Relaxed surfaces of Mg2BO3F (Pnma)

Miller indices refer to the conventional cell with roughly a = 9.4 Å, b = 3.1 Å, c = 9.4 Å. A slab's termination, or an adsorbate's site, needn't be the most stable one. Unless it was free, the lattice is the bulk crystal's, which may come from another functional.

A (210) slab (16 B, 16 F, 32 Mg and 48 O atoms), relaxed in PBEsol:
112
Lattice="9.4095 0 0 0 11.2306 0 0 0 23.4566" pbc="T T F"
F 0.953 2.579 7.224
O 2.346 5.563 7.215
F 3.752 8.194 7.224
O 2.359 11.179 7.215
O 6.313 2.367 7.431
O 4.76 5.365 7.37
O 7.801 7.982 7.431
O 9.354 10.981 7.37
B 3.497 4.874 7.566
B 1.207 10.489 7.566
Mg 2.823 1.779 7.817
Mg 1.882 7.395 7.817
Mg 8.668 1.57 7.893
Mg 0.846 4.463 7.899
Mg 5.446 7.186 7.893
Mg 3.859 10.078 7.899
B 5.985 1.226 8.083
Mg 6.238 4.209 8.095
B 8.129 6.842 8.083
Mg 7.876 9.824 8.095
O 3.298 3.656 8.229
O 1.406 9.271 8.229
O 4.665 0.783 8.331
O 0.04 6.398 8.331
F 8.433 3.627 8.433
F 5.681 9.242 8.433
O 7.055 0.456 8.557
O 7.059 6.072 8.557
O 2.355 1.6 9.797
O 2.35 7.215 9.797
O 9.356 1.483 9.859
F 1.061 4.299 9.881
O 4.758 7.099 9.859
F 3.644 9.914 9.881
O 6.042 4.091 10.044
O 8.072 9.706 10.044
B 1.185 0.943 10.189
B 3.52 6.559 10.189
Mg 3.045 3.549 10.285
Mg 1.66 9.164 10.285
Mg 4.07 0.629 10.358
Mg 0.635 6.244 10.358
Mg 8.695 3.318 10.468
Mg 5.419 8.933 10.468
Mg 7.716 0.361 10.588
Mg 6.399 5.976 10.588
B 5.923 2.937 10.746
B 8.191 8.552 10.746
O 3.417 5.404 10.894
O 1.288 11.02 10.894
O 4.664 2.43 11.039
O 0.041 8.046 11.039
O 7.073 2.28 11.149
F 8.365 5.267 11.053
O 7.041 7.895 11.149
F 5.749 10.882 11.053
O 2.368 3.336 12.308
O 2.337 8.951 12.308
F 3.66 0.348 12.404
O 9.368 3.185 12.418
F 1.044 5.964 12.404
O 4.746 8.8 12.418
O 8.122 0.211 12.563
O 5.992 5.826 12.563
B 1.219 2.679 12.711
B 3.486 8.294 12.711
Mg 3.011 5.255 12.869
Mg 1.694 10.87 12.869
Mg 3.99 2.298 12.989
Mg 0.715 7.913 12.989
Mg 8.775 4.986 13.098
Mg 5.34 10.602 13.098
Mg 7.749 2.066 13.172
Mg 6.365 7.682 13.172
B 5.889 4.672 13.268
B 8.225 10.287 13.268
O 1.337 1.525 13.413
O 3.368 7.14 13.413
F 5.766 1.317 13.575
O 4.651 4.132 13.598
F 8.349 6.932 13.575
O 0.054 9.747 13.598
O 7.06 4.016 13.659
O 7.054 9.631 13.659
O 2.35 5.159 14.9
O 2.355 10.774 14.9
F 3.728 1.988 15.024
F 0.976 7.604 15.024
O 9.37 4.832 15.125
O 4.744 10.448 15.125
O 8.003 1.96 15.228
O 6.111 7.575 15.228
Mg 1.534 1.406 15.362
B 1.28 4.389 15.373
Mg 3.171 7.021 15.362
B 3.424 10.004 15.373
Mg 5.55 1.152 15.557
Mg 7.527 3.836 15.64
Mg 3.963 4.045 15.564
Mg 8.564 6.767 15.557
Mg 6.587 9.451 15.64
Mg 0.741 9.66 15.564
B 8.202 0.741 15.891
B 5.912 6.357 15.891
O 1.608 3.248 16.026
O 3.096 8.864 16.026
O 0.055 0.25 16.087
O 4.65 5.865 16.087
O 7.05 0.052 16.241
F 5.658 3.037 16.233
O 7.064 5.667 16.241
F 8.456 8.652 16.233

A (110) slab (16 B, 16 F, 32 Mg and 48 O atoms), relaxed in PBEsol:
112
Lattice="9.4095 0 0 0 9.8621 0 0 0 26.1474" pbc="T T F"
O 2.298 2.385 7.056
F 5.686 0.41 7.267
B 1.27 1.477 7.346
O 9.321 1.83 7.34
Mg 3.744 1.037 7.589
O 1.746 0.245 7.725
Mg 7.572 0.9 7.747
O 6.099 4.508 7.969
F 0.951 4.683 7.967
Mg 2.846 3.789 8.294
B 5.892 3.262 8.414
Mg 8.78 3.501 8.358
O 4.621 2.677 8.582
O 2.309 7.446 8.736
O 7.033 2.492 8.758
O 4.717 7.31 8.796
B 3.471 6.741 8.9
Mg 0.788 6.284 9.098
Mg 6.157 5.997 9.197
O 3.356 5.398 9.258
F 3.801 0.195 9.422
F 8.379 5.294 9.368
O 7.885 9.769 9.377
Mg 1.713 9.199 9.505
B 8.123 8.49 9.83
Mg 5.365 8.861 9.805
O 9.406 7.987 9.986
O 2.35 2.985 10.147
O 7.016 7.721 10.133
O 9.359 2.858 10.214
Mg 4.088 1.944 10.447
B 1.191 2.238 10.357
Mg 7.696 1.629 10.61
O 1.284 0.929 10.701
F 5.776 0.808 10.859
F 1.031 5.574 10.943
O 6.051 5.376 11.05
Mg 3.019 4.755 11.157
Mg 8.699 4.483 11.285
B 5.925 4.083 11.439
O 4.666 3.513 11.577
O 2.332 8.443 11.556
O 7.067 3.342 11.685
O 4.738 8.288 11.67
B 3.478 7.702 11.807
Mg 0.654 7.367 11.908
Mg 6.4 7.045 12.085
O 3.365 6.405 12.207
F 3.668 1.147 12.331
F 8.372 6.235 12.326
O 8.064 0.961 12.458
Mg 1.7 0.313 12.571
Mg 5.384 0.044 12.733
B 8.19 9.528 12.856
O 0.034 8.949 13.017
O 9.375 3.84 13.13
O 2.367 4.007 13.054
O 7.042 8.782 13.093
B 1.22 3.261 13.291
Mg 4.025 2.883 13.414
Mg 7.71 2.614 13.577
O 1.346 1.966 13.689
F 5.741 1.78 13.816
F 1.038 6.554 13.822
O 6.044 6.384 13.94
Mg 3.01 5.744 14.062
Mg 8.756 5.422 14.239
B 5.932 5.087 14.34
O 4.671 4.501 14.478
O 2.343 9.447 14.462
O 7.078 4.346 14.591
O 4.743 9.276 14.57
B 3.485 8.706 14.708
Mg 0.71 8.306 14.862
Mg 6.391 8.034 14.99
O 3.358 7.413 15.097
F 8.378 7.215 15.204
F 3.634 2.119 15.289
O 8.125 1.998 15.447
Mg 1.714 1.298 15.537
Mg 5.321 0.983 15.7
B 8.218 0.689 15.791
O 0.05 0.069 15.933
O 2.393 5.068 16.015
O 7.06 9.804 16
O 0.004 4.802 16.161
Mg 4.045 3.928 16.342
B 1.287 4.299 16.318
Mg 7.696 3.59 16.643
F 5.608 2.732 16.725
O 1.524 3.02 16.77
F 1.031 7.495 16.779
O 6.054 7.391 16.889
Mg 8.621 6.505 17.049
Mg 3.253 6.792 16.95
B 5.939 6.048 17.248
O 2.376 0.435 17.389
O 7.101 5.343 17.411
O 4.693 5.479 17.352
O 4.788 0.25 17.565
B 3.517 9.527 17.733
Mg 0.629 9.288 17.789
Mg 6.564 9 17.853
F 8.458 8.106 18.181
O 3.311 8.281 18.179
Mg 1.837 2.027 18.401
O 7.663 2.682 18.423
Mg 5.665 1.89 18.558
O 0.088 1.097 18.807
B 8.139 1.45 18.802
F 3.723 2.517 18.881
O 7.111 0.542 19.092
